Relaxed crystal structures

MgZn7Se8 (F-43m), relaxed in r2SCANh:
{"group": "F-43m", "cell": {"a": 11.402}, "sites": [["Mg", "4a", 0, 0, 0], ["Zn", "4b", 0.5, 0.5, 0.5], ["Zn", "24g", 0, 0.25, 0.25], ["Se", "16e", 0.128, 0.128, 0.128], ["Se", "16e", 0.6251, 0.6251, 0.6251]]}

MgSiAs2 (Pna21), relaxed in r2SCANh:
{"group": "Pna2_1", "cell": {"a": 6.825, "b": 8.304, "c": 6.596}, "sites": [["Mg", "4a", 0.0902, 0.6206, 0.995], ["Si", "4a", 0.07, 0.1263, -0.0023], ["As", "4a", 0.0543, 0.1101, 0.3555], ["As", "4a", 0.1008, 0.6425, 0.3909]]}

MgAl2SiAs4 (Pc), relaxed in r2SCANh:
{"group": "Pn", "cell": {"a": 7.999, "b": 6.986, "c": 6.603, "beta": 89.97}, "sites": [["Si", "2a", 0.125, 0.8343, 0], ["Mg", "2a", 0.3739, 0.3341, 0.0014], ["Al", "2a", 0.6275, 0.8445, -0.001], ["Al", "2a", 0.8774, 0.3219, 0.0002], ["As", "2a", 0.133, 0.833, 0.3573], ["As", "2a", 0.3835, 0.3379, 0.3952], ["As", "2a", 0.6186, 0.8531, 0.3724], ["As", "2a", 0.8689, 0.3143, 0.3736]]}

AlAs (P63mc), relaxed in r2SCANh:
{"group": "P6_3mc", "cell": {"a": 4.003, "c": 6.571}, "sites": [["Al", "2b", "1/3", "2/3", 0], ["As", "2b", "1/3", "2/3", 0.3746]]}

Mg4Si3As6Te (R3), relaxed in r2SCANh:
{"group": "R3", "cell": {"a": 10.825, "c": 10.109}, "sites": [["Mg", "3a", 0, 0, -0.02], ["Mg", "9b", 0.1404, 0.4181, 0.0304], ["Si", "9b", 0.4408, 0.2994, 0.0178], ["As", "9b", 0.1443, 0.4432, 0.2869], ["As", "9b", 0.418, 0.3042, 0.2522], ["Te", "3a", 0, 0, 0.248]]}

Mg3Si5As6 (R3), relaxed in r2SCANh:
{"group": "R3", "cell": {"a": 10.588, "c": 9.866}, "sites": [["Si", "3a", 0, 0, 0.01], ["Si", "9b", 0.1393, 0.4212, -0.0176], ["Mg", "9b", 0.4262, 0.2838, -0.0134], ["As", "9b", 0.1328, 0.4156, 0.2211], ["As", "9b", 0.4406, 0.278, 0.2475], ["Si", "3a", 0, 0, 0.2517]]}

Mg3ZnSi3As6Te (R3), relaxed in r2SCANh:
{"group": "R3", "cell": {"a": 10.726, "c": 10.07}, "sites": [["Zn", "3a", 0, 0, -0.014], ["Mg", "9b", 0.1419, 0.4195, 0.0369], ["Si", "9b", 0.4389, 0.2956, 0.0278], ["As", "9b", 0.1461, 0.4415, 0.2936], ["As", "9b", 0.4273, 0.3046, 0.2645], ["Te", "3a", 0, 0, 0.2463]]}

Mg3ZnSi3As6Se (R3), relaxed in r2SCANh:
{"group": "R3", "cell": {"a": 10.651, "c": 9.899}, "sites": [["Zn", "3a", 0, 0, -0.003], ["Mg", "9b", 0.1512, 0.4348, 0.0252], ["Si", "9b", 0.4388, 0.2941, 0.0263], ["As", "9b", 0.1471, 0.4405, 0.287], ["As", "9b", 0.4265, 0.3022, 0.2665], ["Se", "3a", 0, 0, 0.2454]]}

MgZn3Si3As6S (R3), relaxed in r2SCANh:
{"group": "R3", "cell": {"a": 10.429, "c": 9.662}, "sites": [["Mg", "3a", 0, 0, 0], ["Zn", "9b", 0.1515, 0.4394, -0.0004], ["Si", "9b", 0.4361, 0.2935, -0.0036], ["As", "9b", 0.1413, 0.4326, 0.2532], ["As", "9b", 0.4144, 0.2891, 0.2402], ["S", "3a", 0, 0, 0.2489]]}

MgZn3Si3As6Se (R3), relaxed in r2SCANh:
{"group": "R3", "cell": {"a": 10.493, "c": 9.726}, "sites": [["Mg", "3a", 0, 0, 0], ["Zn", "9b", 0.1456, 0.431, 0.0135], ["Si", "9b", 0.4362, 0.2945, 0.0061], ["As", "9b", 0.1409, 0.4335, 0.2656], ["As", "9b", 0.4143, 0.2905, 0.2485], ["Se", "3a", 0, 0, 0.2579]]}

MgCdZn2Si3As6S (P1), relaxed in r2SCANh:
{"group": "P1", "cell": {"a": 6.905, "b": 6.933, "c": 6.864, "alpha": 99.01, "beta": 99.88, "gamma": 99.9}, "sites": [["Mg", "1a", 0, 0, 0], ["Cd", "1a", 0.152, 0.293, 0.5677], ["Zn", "1a", 0.5597, 0.1524, 0.2848], ["Zn", "1a", 0.293, 0.5709, 0.1612], ["Si", "1a", 0.4425, 0.8615, 0.7092], ["Si", "1a", 0.7073, 0.441, 0.8625], ["Si", "1a", 0.8541, 0.7047, 0.435], ["As", "1a", 0.4109, 0.5647, 0.8393], ["As", "1a", 0.8043, 0.4016, 0.5467], ["As", "1a", 0.5504, 0.829, 0.4006], ["As", "1a", 0.6614, 0.1231, 0.9537], ["As", "1a", 0.9567, 0.6591, 0.122], ["As", "1a", 0.1189, 0.9371, 0.6609], ["S", "1a", 0.2545, 0.2513, 0.2301]]}

Mg2Zn2Si3As6S (P1), relaxed in r2SCANh:
{"group": "P1", "cell": {"a": 6.884, "b": 6.919, "c": 6.846, "alpha": 99.05, "beta": 99.9, "gamma": 99.85}, "sites": [["Mg", "1a", 0, 0, 0], ["Mg", "1a", 0.1545, 0.2922, 0.5567], ["Zn", "1a", 0.5617, 0.1547, 0.2902], ["Zn", "1a", 0.2914, 0.5713, 0.1601], ["Si", "1a", 0.4391, 0.8608, 0.7121], ["Si", "1a", 0.7049, 0.4409, 0.8638], ["Si", "1a", 0.8529, 0.7054, 0.4386], ["As", "1a", 0.4044, 0.5597, 0.8352], ["As", "1a", 0.8107, 0.4021, 0.5517], ["As", "1a", 0.5482, 0.8288, 0.4029], ["As", "1a", 0.6599, 0.1229, 0.9568], ["As", "1a", 0.9541, 0.6596, 0.1238], ["As", "1a", 0.1181, 0.9438, 0.6592], ["S", "1a", 0.2527, 0.2522, 0.2361]]}

Mg2Zn2GeSi2As6S (P1), relaxed in r2SCANh:
{"group": "P1", "cell": {"a": 6.915, "b": 6.955, "c": 6.874, "alpha": 98.97, "beta": 100, "gamma": 99.81}, "sites": [["Mg", "1a", 0, 0, 0], ["Mg", "1a", 0.1493, 0.2915, 0.5513], ["Zn", "1a", 0.562, 0.1582, 0.2892], ["Zn", "1a", 0.2888, 0.5689, 0.1564], ["Ge", "1a", 0.4369, 0.8609, 0.7096], ["Si", "1a", 0.7046, 0.442, 0.863], ["Si", "1a", 0.849, 0.7057, 0.4341], ["As", "1a", 0.4007, 0.5506, 0.833], ["As", "1a", 0.8085, 0.4051, 0.5505], ["As", "1a", 0.5463, 0.8287, 0.3916], ["As", "1a", 0.6651, 0.1287, 0.9604], ["As", "1a", 0.9532, 0.66, 0.1219], ["As", "1a", 0.107, 0.9462, 0.6557], ["S", "1a", 0.2521, 0.2519, 0.2346]]}

Mg2CdZnSi3As6S (P1), relaxed in r2SCANh:
{"group": "P1", "cell": {"a": 6.955, "b": 6.956, "c": 6.955, "alpha": 99.54, "beta": 99.61, "gamma": 99.71}, "sites": [["Zn", "1a", 0.003, 0.003, 0.003], ["Cd", "1a", 0.1714, 0.3059, 0.5852], ["Mg", "1a", 0.5707, 0.169, 0.2987], ["Mg", "1a", 0.3027, 0.5726, 0.1755], ["Si", "1a", 0.465, 0.8789, 0.7283], ["Si", "1a", 0.7314, 0.4627, 0.8775], ["Si", "1a", 0.8776, 0.7292, 0.4596], ["As", "1a", 0.4338, 0.5795, 0.8478], ["As", "1a", 0.8333, 0.4277, 0.5689], ["As", "1a", 0.5742, 0.8407, 0.4271], ["As", "1a", 0.6928, 0.1408, 0.9627], ["As", "1a", 0.966, 0.6916, 0.1391], ["As", "1a", 0.1402, 0.9588, 0.692], ["S", "1a", 0.2437, 0.2409, 0.236]]}

Mg3CdZn4Si6As12S2 (R3), relaxed in r2SCANh:
{"group": "R3", "cell": {"a": 10.536, "c": 19.458}, "sites": [["Zn", "3a", 0, 0, 0.004], ["Mg", "9b", 0.8469, 0.5619, 0.0068], ["Si", "9b", 0.5642, 0.7107, 0.0073], ["As", "9b", 0.861, 0.5657, 0.1389], ["As", "9b", 0.5933, 0.7132, 0.129], ["S", "3a", 0, 0, 0.1257], ["Cd", "3a", 0, 0, 0.4981], ["Zn", "9b", 0.8449, 0.5543, 0.5079], ["Si", "9b", 0.5598, 0.7022, 0.5086], ["As", "9b", 0.8505, 0.5618, 0.6347], ["As", "9b", 0.5712, 0.6983, 0.6296], ["S", "3a", 0, 0, 0.6279]]}

Mg3CdZn4Si6As12S2 (P1), relaxed in r2SCANh:
{"group": "P1", "cell": {"a": 13.787, "b": 6.926, "c": 6.857, "alpha": 99.12, "beta": 99.91, "gamma": 99.75}, "sites": [["Cd", "1a", 0.9949, 0.9897, 0.9906], ["Mg", "1a", 0.4998, 0.0001, -0.0001], ["Mg", "1a", 0.0776, 0.2943, 0.5551], ["Mg", "1a", 0.5774, 0.2918, 0.558], ["Zn", "1a", 0.2816, 0.155, 0.2904], ["Zn", "1a", 0.78, 0.155, 0.2929], ["Zn", "1a", 0.148, 0.57, 0.1606], ["Zn", "1a", 0.6456, 0.5713, 0.16], ["Si", "1a", 0.2201, 0.8606, 0.7118], ["Si", "1a", 0.7187, 0.8594, 0.7113], ["Si", "1a", 0.3526, 0.4408, 0.8632], ["Si", "1a", 0.8522, 0.4397, 0.863], ["Si", "1a", 0.4266, 0.7048, 0.4378], ["Si", "1a", 0.9263, 0.7044, 0.4377], ["As", "1a", 0.2026, 0.56, 0.8349], ["As", "1a", 0.7026, 0.5596, 0.8358], ["As", "1a", 0.406, 0.4023, 0.5519], ["As", "1a", 0.9055, 0.4017, 0.5518], ["As", "1a", 0.2748, 0.8293, 0.403], ["As", "1a", 0.7741, 0.8284, 0.4031], ["As", "1a", 0.3298, 0.123, 0.9564], ["As", "1a", 0.8263, 0.1228, 0.9577], ["As", "1a", 0.4771, 0.6596, 0.1232], ["As", "1a", 0.9778, 0.6519, 0.1246], ["As", "1a", 0.06, 0.9446, 0.6519], ["As", "1a", 0.5587, 0.9429, 0.6587], ["S", "1a", 0.1286, 0.2538, 0.2384], ["S", "1a", 0.6256, 0.2524, 0.2372]]}

Mg3CdZn4Si6As12S2 (Pmm2), relaxed in r2SCANh:
{"group": "Pmm2", "cell": {"a": 3.903, "b": 3.903, "c": 40.743}, "sites": [["S", "1a", 0, 0, 0], ["Mg", "1b", 0, 0.5, 0.0362], ["As", "1d", 0.5, 0.5, 0.0769], ["Si", "1c", 0.5, 0, 0.1105], ["As", "1a", 0, 0, 0.1446], ["Zn", "1b", 0, 0.5, 0.1798], ["As", "1d", 0.5, 0.5, 0.2149], ["Si", "1c", 0.5, 0, 0.2489], ["As", "1a", 0, 0, 0.2829], ["Zn", "1b", 0, 0.5, 0.3182], ["As", "1d", 0.5, 0.5, 0.3532], ["Si", "1c", 0.5, 0, 0.3874], ["As", "1a", 0, 0, 0.4209], ["Mg", "1b", 0, 0.5, 0.4618], ["S", "1d", 0.5, 0.5, 0.4974], ["Cd", "1c", 0.5, 0, 0.537], ["As", "1a", 0, 0, 0.5793], ["Si", "1b", 0, 0.5, 0.6127], ["As", "1d", 0.5, 0.5, 0.6468], ["Zn", "1c", 0.5, 0, 0.682], ["As", "1a", 0, 0, 0.7172], ["Si", "1b", 0, 0.5, 0.7512], ["As", "1d", 0.5, 0.5, 0.7852], ["Zn", "1c", 0.5, 0, 0.8204], ["As", "1a", 0, 0, 0.8555], ["Si", "1b", 0, 0.5, 0.8896], ["As", "1d", 0.5, 0.5, 0.9232], ["Mg", "1c", 0.5, 0, 0.9641]]}
